Relaxed structures from a DFT study of HfCp2Cl2 adsorbed on Mo(110), with half a layer of O in threefold hollows (2×1)

They can include metastable forms and reference structures, such as a clean host or a free molecule. Learned potentials proposed many of the starting structures, and made any amorphous part.

A slab (C10Cl2H10HfMo64O8), relaxed in r2SCAN+rVV10 with the first 32 atoms held:
95
Lattice="10.8912 0 0 -3.6304 10.2683 0 0 0 29" pbc="T T F"
Mo 0.908 1.284 5
Mo 3.63 1.284 5
Mo 6.353 1.284 5
Mo 9.076 1.284 5
Mo 0 3.851 5
Mo 2.723 3.851 5
Mo 5.446 3.851 5
Mo 8.168 3.851 5
Mo -0.908 6.418 5
Mo 1.815 6.418 5
Mo 4.538 6.418 5
Mo 7.261 6.418 5
Mo -1.815 8.985 5
Mo 0.908 8.985 5
Mo 3.63 8.985 5
Mo 6.353 8.985 5
Mo 0 0 7.223
Mo 2.723 0 7.223
Mo 5.446 0 7.223
Mo 8.168 0 7.223
Mo -0.908 2.567 7.223
Mo 1.815 2.567 7.223
Mo 4.538 2.567 7.223
Mo 7.261 2.567 7.223
Mo -1.815 5.134 7.223
Mo 0.908 5.134 7.223
Mo 3.63 5.134 7.223
Mo 6.353 5.134 7.223
Mo -2.723 7.701 7.223
Mo 0 7.701 7.223
Mo 2.723 7.701 7.223
Mo 5.446 7.701 7.223
Mo 3.61 1.299 9.421
Mo 9.056 1.302 9.412
Mo 2.705 3.871 9.445
Mo 8.148 3.866 9.422
Mo 1.814 6.416 9.434
Mo 7.241 6.445 9.442
Mo 0.891 8.998 9.42
Mo 6.353 8.998 9.438
Mo 0.903 1.293 9.478
Mo 6.338 1.292 9.477
Mo -0.007 3.858 9.484
Mo 5.428 3.876 9.483
Mo -0.924 6.437 9.488
Mo 4.534 6.419 9.493
Mo -1.815 8.993 9.495
Mo 3.635 8.989 9.464
Mo 5.337 0.077 11.623
Mo 10.775 0.104 11.604
Mo 4.416 2.619 11.602
Mo 9.864 2.631 11.63
Mo 8.936 5.236 11.616
Mo 2.614 7.759 11.584
Mo 1.811 2.521 11.685
Mo 7.276 2.54 11.672
Mo 0.903 5.084 11.693
Mo 6.347 5.114 11.672
Mo 0.028 7.663 11.684
Mo 5.491 7.73 11.707
Mo 8.086 7.733 11.735
Mo -0.886 10.223 11.685
Mo 4.54 10.26 11.653
Mo 3.459 5.15 11.778
O 1.319 0.896 12.805
O 6.753 0.918 12.807
O 0.365 3.458 12.815
O 5.845 3.456 12.775
O -0.499 6.03 12.817
O -1.327 8.633 12.848
O 4.009 8.638 12.758
O 5.043 6.092 12.982
Cl 6.834 8.04 14.057
H 7.66 4.548 14.191
Cl 3.195 4.51 14.308
H 2.301 7.675 14.471
H 4.4 9.282 14.901
H 5.605 3.083 15.068
C 7.111 4.706 15.107
Hf 5.051 6.191 15.126
C 2.982 7.632 15.309
C 4.079 8.479 15.541
C 6.042 3.923 15.58
H 8.138 6.477 15.981
C 7.373 5.721 16.061
C 2.902 6.714 16.39
H 2.167 5.934 16.5
C 4.71 8.064 16.74
C 5.616 4.469 16.816
C 6.469 5.559 17.125
H 5.585 8.519 17.18
C 3.946 7.001 17.283
H 4.812 4.089 17.429
H 6.427 6.175 18.008
H 4.145 6.475 18.203

A slab (C10Cl2H10HfMo64O8), relaxed in r2SCAN+rVV10 with the first 32 atoms held:
95
Lattice="10.8912 0 0 -3.6304 10.2683 0 0 0 29" pbc="T T F"
Mo 0.908 1.284 5
Mo 3.63 1.284 5
Mo 6.353 1.284 5
Mo 9.076 1.284 5
Mo 0 3.851 5
Mo 2.723 3.851 5
Mo 5.446 3.851 5
Mo 8.168 3.851 5
Mo -0.908 6.418 5
Mo 1.815 6.418 5
Mo 4.538 6.418 5
Mo 7.261 6.418 5
Mo -1.815 8.985 5
Mo 0.908 8.985 5
Mo 3.63 8.985 5
Mo 6.353 8.985 5
Mo 0 0 7.223
Mo 2.723 0 7.223
Mo 5.446 0 7.223
Mo 8.168 0 7.223
Mo -0.908 2.567 7.223
Mo 1.815 2.567 7.223
Mo 4.538 2.567 7.223
Mo 7.261 2.567 7.223
Mo -1.815 5.134 7.223
Mo 0.908 5.134 7.223
Mo 3.63 5.134 7.223
Mo 6.353 5.134 7.223
Mo -2.723 7.701 7.223
Mo 0 7.701 7.223
Mo 2.723 7.701 7.223
Mo 5.446 7.701 7.223
Mo 3.613 1.304 9.446
Mo 9.056 1.3 9.423
Mo 2.721 3.849 9.434
Mo 8.149 3.877 9.441
Mo 1.799 6.431 9.42
Mo 7.261 6.431 9.437
Mo 0.887 9 9.42
Mo 6.333 9.004 9.412
Mo 0.901 1.291 9.484
Mo 6.335 1.309 9.484
Mo -0.016 3.869 9.488
Mo 5.441 3.852 9.493
Mo -0.908 6.426 9.495
Mo 4.542 6.422 9.463
Mo -1.82 8.995 9.478
Mo 3.616 8.994 9.476
Mo 5.323 0.052 11.602
Mo 10.771 0.063 11.63
Mo 9.843 2.669 11.617
Mo 3.521 5.19 11.584
Mo 2.614 7.779 11.624
Mo 8.052 7.806 11.603
Mo 1.81 2.517 11.693
Mo 7.254 2.546 11.672
Mo 0.934 5.096 11.684
Mo 6.398 5.163 11.703
Mo 8.994 5.166 11.734
Mo 0.022 7.656 11.685
Mo 5.447 7.693 11.65
Mo -0.912 10.222 11.686
Mo 4.552 10.241 11.673
Mo 4.367 2.585 11.781
O 1.272 0.89 12.815
O 6.748 0.888 12.777
O 0.408 3.463 12.818
O -0.419 6.065 12.848
O 4.917 6.07 12.754
O -1.404 8.597 12.805
O 4.031 8.618 12.807
O 5.956 3.528 12.983
Cl 7.743 5.484 14.054
H 8.537 1.949 14.184
Cl 4.082 1.984 14.312
H 3.205 5.118 14.485
H 5.304 6.736 14.871
H 6.464 0.533 15.098
C 7.999 2.128 15.104
Hf 5.96 3.648 15.126
C 3.894 5.089 15.317
C 4.992 5.942 15.525
C 6.92 1.372 15.596
H 9.065 3.893 15.939
C 8.288 3.152 16.039
C 3.831 4.185 16.411
H 3.097 3.405 16.539
C 5.638 5.543 16.722
C 6.516 1.942 16.828
C 7.39 3.024 17.113
H 6.518 6.006 17.144
C 4.883 4.488 17.289
H 5.71 1.587 17.453
H 7.367 3.653 17.987
H 5.093 3.976 18.213

A slab (C10Cl2H10HfMo64O8), relaxed in r2SCAN+rVV10 with the first 32 atoms held:
95
Lattice="10.8912 0 0 -3.6304 10.2683 0 0 0 29" pbc="T T F"
Mo 0.908 1.284 5
Mo 3.63 1.284 5
Mo 6.353 1.284 5
Mo 9.076 1.284 5
Mo 0 3.851 5
Mo 2.723 3.851 5
Mo 5.446 3.851 5
Mo 8.168 3.851 5
Mo -0.908 6.418 5
Mo 1.815 6.418 5
Mo 4.538 6.418 5
Mo 7.261 6.418 5
Mo -1.815 8.985 5
Mo 0.908 8.985 5
Mo 3.63 8.985 5
Mo 6.353 8.985 5
Mo 0 0 7.223
Mo 2.723 0 7.223
Mo 5.446 0 7.223
Mo 8.168 0 7.223
Mo -0.908 2.567 7.223
Mo 1.815 2.567 7.223
Mo 4.538 2.567 7.223
Mo 7.261 2.567 7.223
Mo -1.815 5.134 7.223
Mo 0.908 5.134 7.223
Mo 3.63 5.134 7.223
Mo 6.353 5.134 7.223
Mo -2.723 7.701 7.223
Mo 0 7.701 7.223
Mo 2.723 7.701 7.223
Mo 5.446 7.701 7.223
Mo 3.617 1.303 9.442
Mo 9.052 1.295 9.422
Mo 8.151 3.863 9.417
Mo 1.8 6.427 9.44
Mo 7.246 6.439 9.417
Mo 0.887 8.999 9.424
Mo 6.332 9.005 9.421
Mo 0.906 1.291 9.48
Mo 6.338 1.299 9.491
Mo 0.001 3.853 9.479
Mo 2.713 3.863 9.454
Mo 5.43 3.867 9.498
Mo -0.905 6.421 9.481
Mo 4.533 6.429 9.483
Mo -1.817 8.994 9.48
Mo 3.618 8.993 9.484
Mo 5.336 0.073 11.631
Mo 10.764 0.07 11.619
Mo 9.853 2.645 11.612
Mo 8.968 5.216 11.614
Mo 2.613 7.802 11.62
Mo 8.061 7.785 11.619
Mo 1.812 2.527 11.69
Mo 7.279 2.533 11.69
Mo 4.425 2.627 11.713
Mo 0.922 5.114 11.718
Mo 6.392 5.107 11.668
Mo 3.541 5.208 11.662
Mo 0.009 7.67 11.691
Mo 5.466 7.678 11.681
Mo -0.901 10.228 11.687
Mo 4.549 10.239 11.699
O 1.275 0.882 12.806
O 6.742 0.908 12.827
O 0.377 3.441 12.813
O 5.925 3.52 12.836
O -0.533 6.046 12.822
O 5.027 6.064 12.819
O -1.417 8.608 12.816
O 4.038 8.608 12.821
Cl 2.328 5.608 14.12
Cl 3.572 2.234 14.358
H 5.652 4.906 14.763
H 0.686 1.93 14.95
H -0.146 4.458 15.068
C 0.798 2.591 15.797
C 5.22 4.843 15.75
C 0.365 3.928 15.859
Hf 2.877 3.986 15.894
H 4.246 6.825 15.979
H 5.739 2.777 16.375
C 4.46 5.85 16.391
C 5.252 3.714 16.599
C 1.478 2.293 17.009
C 0.781 4.473 17.102
H 1.934 1.347 17.26
H 0.601 5.481 17.444
C 3.994 5.336 17.621
C 1.443 3.449 17.825
C 4.487 4.005 17.751
H 3.383 5.861 18.34
H 4.325 3.345 18.589
H 1.858 3.541 18.816

A slab (C10Cl2H10HfMo64O8), relaxed in r2SCAN+rVV10 with the first 32 atoms held:
95
Lattice="10.8912 0 0 -3.6304 10.2683 0 0 0 29" pbc="T T F"
Mo 0.908 1.284 5
Mo 3.63 1.284 5
Mo 6.353 1.284 5
Mo 9.076 1.284 5
Mo 0 3.851 5
Mo 2.723 3.851 5
Mo 5.446 3.851 5
Mo 8.168 3.851 5
Mo -0.908 6.418 5
Mo 1.815 6.418 5
Mo 4.538 6.418 5
Mo 7.261 6.418 5
Mo -1.815 8.985 5
Mo 0.908 8.985 5
Mo 3.63 8.985 5
Mo 6.353 8.985 5
Mo 0 0 7.223
Mo 2.723 0 7.223
Mo 5.446 0 7.223
Mo 8.168 0 7.223
Mo -0.908 2.567 7.223
Mo 1.815 2.567 7.223
Mo 4.538 2.567 7.223
Mo 7.261 2.567 7.223
Mo -1.815 5.134 7.223
Mo 0.908 5.134 7.223
Mo 3.63 5.134 7.223
Mo 6.353 5.134 7.223
Mo -2.723 7.701 7.223
Mo 0 7.701 7.223
Mo 2.723 7.701 7.223
Mo 5.446 7.701 7.223
Mo 3.611 1.289 9.425
Mo 9.052 1.303 9.42
Mo 2.704 3.86 9.445
Mo 8.129 3.87 9.429
Mo 1.807 6.431 9.426
Mo 7.228 6.435 9.433
Mo 0.909 8.991 9.435
Mo 6.335 9.012 9.431
Mo 0.906 1.294 9.481
Mo 6.35 1.288 9.48
Mo -0.016 3.847 9.461
Mo 5.437 3.853 9.477
Mo -0.901 6.422 9.467
Mo 4.544 6.428 9.516
Mo -1.818 8.992 9.479
Mo 3.637 8.995 9.478
Mo 3.533 5.109 11.549
Mo 5.345 0.051 11.621
Mo 10.792 0.112 11.629
Mo 4.444 2.631 11.627
Mo 9.876 2.665 11.61
Mo 8.93 5.228 11.591
Mo 8.072 7.822 11.601
Mo 1.814 2.517 11.694
Mo 7.265 2.552 11.681
Mo 0.893 5.105 11.695
Mo -0.001 7.686 11.659
Mo 2.642 7.742 11.674
Mo 5.498 7.656 11.734
Mo 4.565 10.244 11.691
Mo -0.868 10.257 11.694
Mo 6.406 5.182 11.807
O 1.31 0.898 12.827
O 6.752 0.922 12.793
O 0.391 3.439 12.824
O 5.824 3.489 12.823
O -0.548 6.048 12.781
O -1.393 8.636 12.793
O 4.091 8.656 12.814
O 5.736 6.311 13.402
Cl 2.412 6.018 13.588
H -2.173 6.804 14.159
H 4.083 3.948 14.421
H 7.323 9.091 14.566
C 8.209 7.104 15.06
H 6.575 3.341 15.182
C 7.493 8.301 15.283
C 4.538 4.229 15.355
Hf 5.825 6.402 15.469
C 5.864 3.917 15.755
Cl 4.106 8.037 15.839
C 8.194 6.35 16.248
C 3.931 4.972 16.379
H 2.941 5.395 16.359
H 8.675 5.394 16.387
C 7.06 8.298 16.628
C 6.049 4.44 17.053
H 6.468 9.065 17.101
C 7.484 7.096 17.227
C 4.873 5.124 17.427
H 6.944 4.352 17.647
H 7.301 6.8 18.248
H 4.713 5.668 18.346

A slab (C10Cl2H10HfMo64O8), relaxed in rev-vdW-DF2 with the first 32 atoms held:
95
Lattice="10.9054 0 0 -3.6351 10.2817 0 0 0 29.0377" pbc="T T F"
Mo 0.909 1.286 5.007
Mo 3.635 1.286 5.007
Mo 6.361 1.286 5.007
Mo 9.088 1.286 5.007
Mo 0 3.856 5.007
Mo 2.727 3.856 5.007
Mo 5.453 3.856 5.007
Mo 8.179 3.856 5.007
Mo -0.909 6.426 5.007
Mo 1.817 6.426 5.007
Mo 4.544 6.426 5.007
Mo 7.27 6.426 5.007
Mo -1.817 8.997 5.007
Mo 0.909 8.997 5.007
Mo 3.635 8.997 5.007
Mo 6.361 8.997 5.007
Mo 0 0 7.232
Mo 2.727 0 7.232
Mo 5.453 0 7.232
Mo 8.179 0 7.232
Mo -0.909 2.57 7.232
Mo 1.817 2.57 7.232
Mo 4.544 2.57 7.232
Mo 7.27 2.57 7.232
Mo -1.817 5.141 7.232
Mo 0.909 5.141 7.232
Mo 3.635 5.141 7.232
Mo 6.361 5.141 7.232
Mo -2.727 7.711 7.232
Mo 0 7.711 7.232
Mo 2.727 7.711 7.232
Mo 5.453 7.711 7.232
Mo 3.613 1.301 9.431
Mo 9.067 1.304 9.422
Mo 8.157 3.872 9.432
Mo 1.814 6.423 9.445
Mo 0.892 9.01 9.432
Mo 6.359 9.01 9.448
Mo 0.904 1.295 9.49
Mo 6.346 1.292 9.488
Mo -0.009 3.862 9.496
Mo 2.708 3.877 9.458
Mo 5.435 3.879 9.493
Mo -0.926 6.445 9.5
Mo 4.538 6.426 9.508
Mo 7.25 6.455 9.451
Mo -1.818 9.004 9.507
Mo 3.638 8.999 9.476
Mo 5.341 0.085 11.638
Mo 10.789 0.107 11.62
Mo 4.419 2.627 11.617
Mo 9.873 2.644 11.645
Mo 8.949 5.246 11.633
Mo 2.616 7.768 11.603
Mo 1.805 2.53 11.698
Mo 7.277 2.549 11.678
Mo 0.897 5.096 11.705
Mo 6.346 5.126 11.679
Mo 0.021 7.678 11.696
Mo 5.487 7.742 11.716
Mo 8.092 7.753 11.744
Mo -0.895 10.244 11.697
Mo 4.54 10.277 11.665
Mo 3.458 5.162 11.799
O 1.322 0.9 12.831
O 6.769 0.921 12.831
O 0.37 3.466 12.842
O 5.859 3.463 12.796
O -0.498 6.042 12.844
O 4.012 8.651 12.784
O -1.324 8.646 12.87
O 5.055 6.105 12.998
Cl 6.85 8.043 14.08
H 7.711 4.523 14.191
Cl 3.244 4.491 14.331
H 2.312 7.626 14.526
H 4.396 9.28 14.931
H 5.658 3.058 15.116
C 7.169 4.693 15.119
Hf 5.101 6.184 15.161
C 3.007 7.597 15.363
C 6.103 3.911 15.616
C 4.096 8.466 15.58
H 8.219 6.478 15.964
C 7.447 5.72 16.062
C 2.959 6.674 16.449
H 2.231 5.877 16.571
C 4.753 8.062 16.776
C 5.695 4.469 16.858
C 6.554 5.568 17.144
H 5.631 8.537 17.207
C 4.013 6.983 17.332
H 4.898 4.089 17.492
H 6.531 6.192 18.032
H 4.231 6.464 18.26

A slab (C10Cl2H10HfMo64O8), relaxed in vdW-DF2 with the first 32 atoms held:
95
Lattice="11.1831 0 0 -3.7277 10.5435 0 0 0 29.7772" pbc="T T F"
Mo 0.932 1.318 5.134
Mo 3.727 1.318 5.134
Mo 6.523 1.318 5.134
Mo 9.319 1.318 5.134
Mo 0 3.954 5.134
Mo 2.796 3.954 5.134
Mo 5.592 3.954 5.134
Mo 8.387 3.954 5.134
Mo -0.932 6.59 5.134
Mo 1.864 6.59 5.134
Mo 4.66 6.59 5.134
Mo 7.456 6.59 5.134
Mo -1.864 9.226 5.134
Mo 0.932 9.226 5.134
Mo 3.727 9.226 5.134
Mo 6.523 9.226 5.134
Mo 0 0 7.417
Mo 2.796 0 7.417
Mo 5.592 0 7.417
Mo 8.387 0 7.417
Mo -0.932 2.636 7.417
Mo 1.864 2.636 7.417
Mo 4.66 2.636 7.417
Mo 7.456 2.636 7.417
Mo -1.864 5.272 7.417
Mo 0.932 5.272 7.417
Mo 3.727 5.272 7.417
Mo 6.523 5.272 7.417
Mo -2.796 7.907 7.417
Mo 0 7.907 7.417
Mo 2.796 7.907 7.417
Mo 5.592 7.907 7.417
Mo 0.931 1.332 9.731
Mo 3.704 1.335 9.669
Mo 6.512 1.325 9.732
Mo 9.296 1.338 9.662
Mo -0.007 3.961 9.74
Mo 2.782 3.984 9.705
Mo 5.575 3.981 9.739
Mo 8.364 3.97 9.677
Mo -0.948 6.611 9.74
Mo 1.863 6.588 9.69
Mo 7.438 6.618 9.689
Mo 0.914 9.243 9.672
Mo 3.73 9.233 9.716
Mo 6.525 9.242 9.686
Mo 4.664 6.593 9.766
Mo -1.864 9.232 9.752
Mo 5.46 0.085 11.936
Mo 11.044 0.109 11.912
Mo 4.516 2.688 11.91
Mo 10.108 2.696 11.944
Mo 9.145 5.383 11.927
Mo 2.658 7.963 11.897
Mo 1.87 2.579 12
Mo 7.477 2.594 11.987
Mo 0.934 5.211 12.005
Mo 6.524 5.242 11.995
Mo 0.034 7.86 11.994
Mo 5.62 7.887 11.986
Mo -0.899 10.491 11.996
Mo 4.678 10.516 11.969
Mo 3.525 5.296 12.13
Mo 8.261 7.939 12.062
O 1.349 0.909 13.122
O 6.938 0.922 13.128
O 0.365 3.536 13.133
O 5.995 3.534 13.098
O -0.516 6.179 13.131
O 4.135 8.844 13.074
O -1.366 8.86 13.159
O 5.216 6.261 13.364
Cl 7.173 8.121 14.649
Cl 3.21 4.754 14.745
H 7.854 4.579 14.758
H 2.48 8.035 14.952
H 4.662 9.547 15.352
H 5.664 3.196 15.455
C 7.259 4.732 15.643
Hf 5.231 6.386 15.573
C 3.164 7.963 15.782
C 6.112 3.993 16.021
C 4.307 8.765 15.999
C 7.522 5.697 16.661
H 8.332 6.407 16.661
C 3.045 7.056 16.88
H 2.271 6.316 17.004
C 4.924 8.336 17.214
C 5.638 4.519 17.259
C 6.54 5.549 17.667
H 5.814 8.76 17.653
H 4.785 4.159 17.812
C 4.109 7.309 17.774
H 6.487 6.122 18.578
H 4.279 6.795 18.705
